Relaxed structures from a DFT study of a vacancy of Si next to interstitial H in SiC (P63mc); 4H polytype, on the quasi-cubic site of Si

They can include metastable forms, forms that only their symmetry keeps from distorting, and reference structures, such as a clean host or a free molecule. Many lattices were held, and may come from another functional. Learned potentials proposed many of the starting structures, and made any amorphous part.

A supercell with the defect (80 C, 1 H and 79 Si atoms, charge -2, net moment 1 μB), relaxed in HSE06:
160
Lattice="-6.1558 10.6622 0 7.6948 -2.6655 -10.0772 -12.3116 -5.3311 0" pbc="T T T"
Si -7.678 -2.649 -10.066
Si 1.532 2.673 -10.062
Si -0.004 5.335 -10.074
C -6.152 -5.331 -8.186
C -3.077 -5.333 -8.189
C -7.689 -2.663 -8.182
C -4.615 -2.665 -8.187
C -1.539 -2.666 -8.188
C 1.539 -2.663 -8.19
C 4.619 -2.665 -8.188
C -6.156 -0.001 -8.188
C -3.074 -0.002 -8.184
C -0.001 -0.001 -8.186
C 3.08 0.003 -8.187
C -10.77 2.664 -8.189
C -7.696 2.661 -8.189
C -4.618 2.665 -8.187
C -1.54 2.665 -8.188
C 1.534 2.665 -8.18
C -6.157 5.334 -8.186
C -3.079 5.331 -8.188
C -0.002 5.329 -8.186
C -9.242 -0.011 -8.044
Si -4.615 -6.231 -7.559
Si -3.081 -3.558 -7.562
Si -0.001 -3.555 -7.559
Si -6.16 -3.55 -7.557
Si -7.736 -0.862 -7.575
Si -4.63 -0.883 -7.564
Si -1.541 -0.889 -7.558
Si 1.541 -0.886 -7.559
Si 4.619 -0.887 -7.559
Si -9.23 1.723 -7.577
Si -6.169 1.768 -7.565
Si -3.082 1.776 -7.56
Si 0.003 1.781 -7.557
Si 3.079 1.79 -7.561
Si -7.697 4.425 -7.567
Si -4.62 4.439 -7.562
Si -1.533 4.445 -7.56
Si 1.576 4.463 -7.56
Si -3.077 7.109 -7.56
Si 0.01 7.102 -7.562
C -7.697 -6.221 -5.665
C -6.156 -3.559 -5.659
C -3.081 -3.556 -5.665
C -9.235 -3.549 -5.665
C -4.614 -0.89 -5.662
C -1.54 -0.89 -5.663
C 1.538 -0.888 -5.666
C -12.309 1.773 -5.666
C -6.158 1.776 -5.659
C -3.081 1.777 -5.661
C -0.006 1.774 -5.663
C -10.776 4.443 -5.66
C -7.697 4.444 -5.667
C -4.62 4.443 -5.665
C -1.544 4.441 -5.666
C -6.157 7.111 -5.666
C -3.08 7.109 -5.668
C -10.8 -0.904 -5.642
C -7.674 -0.901 -5.647
C -9.235 1.799 -5.65
Si -9.235 -0.001 -5.079
Si -9.235 -5.324 -5.038
Si -6.158 -5.333 -5.035
Si -7.692 -2.66 -5.034
Si -4.619 -2.666 -5.041
Si -1.542 -2.667 -5.042
Si -6.158 -0.005 -5.038
Si -3.079 0 -5.04
Si 0 0.002 -5.041
Si -13.845 2.661 -5.039
Si -10.767 2.664 -5.035
Si -7.702 2.666 -5.039
Si -4.622 2.666 -5.04
Si -1.539 2.667 -5.04
Si 1.535 2.669 -5.033
Si -9.236 5.328 -5.041
Si -6.162 5.332 -5.046
Si -3.076 5.332 -5.045
Si 0.001 5.326 -5.033
Si -4.615 8 -5.031
C -9.24 -5.327 -3.165
C -9.233 -0.001 -3.16
C -0.003 0.003 -3.16
C -13.848 2.656 -3.167
C -1.539 2.668 -3.15
C -6.162 5.332 -3.163
C -3.072 5.333 -3.164
C -7.702 7.996 -3.159
C -10.773 -2.671 -3.143
C -7.695 -2.671 -3.143
C -4.62 -2.667 -3.149
C -12.314 0 -3.143
C -6.151 0.003 -3.143
C -3.078 0.001 -3.148
C -10.776 2.666 -3.144
C -7.69 2.668 -3.145
C -4.615 2.671 -3.147
C -12.318 5.326 -3.144
C -9.236 5.33 -3.149
C -4.617 8.003 -3.148
Si -10.768 -4.45 -2.517
Si -7.706 -4.451 -2.504
Si -12.307 -1.776 -2.518
Si -9.233 -1.776 -2.523
Si -6.159 -1.777 -2.519
Si -3.079 -1.778 -2.519
Si -13.851 0.896 -2.518
Si -10.769 0.887 -2.523
Si -7.697 0.887 -2.525
Si -4.615 0.894 -2.516
Si -1.534 0.89 -2.519
Si -12.322 3.546 -2.504
Si -15.372 3.56 -2.474
Si -9.234 3.551 -2.519
Si -6.155 3.562 -2.515
Si -3.074 3.564 -2.517
Si -10.779 6.215 -2.518
Si -7.693 6.222 -2.521
Si -4.612 6.226 -2.531
Si -6.156 8.887 -2.524
C -15.249 3.625 -0.692
C -4.614 6.013 -0.7
C -6.236 8.924 -0.66
C -10.769 -4.446 -0.624
C -12.304 -1.777 -0.621
C -9.231 -1.775 -0.623
C -6.153 -1.767 -0.621
C -13.838 0.891 -0.624
C -10.764 0.888 -0.622
C -7.694 0.886 -0.624
C -4.613 0.897 -0.62
C -1.539 0.895 -0.624
C -12.28 3.544 -0.612
C -6.159 3.548 -0.619
C -9.221 3.553 -0.621
C -3.062 3.551 -0.62
C -13.845 6.246 -0.613
C -10.773 6.22 -0.621
C -7.698 6.222 -0.623
C -9.245 8.886 -0.623
H -5.328 8.437 -0.266
Si -13.844 -2.666 0
Si -10.768 -2.677 -0.005
Si -7.691 -2.663 -0.003
Si -12.312 0.004 -0.004
Si -9.234 -0.004 -0.004
Si -6.152 0.005 -0.004
Si -3.075 0.002 -0.002
Si -13.888 2.691 -0.017
Si -10.764 2.666 -0.001
Si -7.693 2.661 -0.001
Si -4.61 2.676 -0.001
Si -18.463 5.33 -0.001
Si -15.385 5.276 -0.018
Si -12.322 5.323 -0.006
Si -9.234 5.331 -0.002
Si -10.778 7.997 -0.003
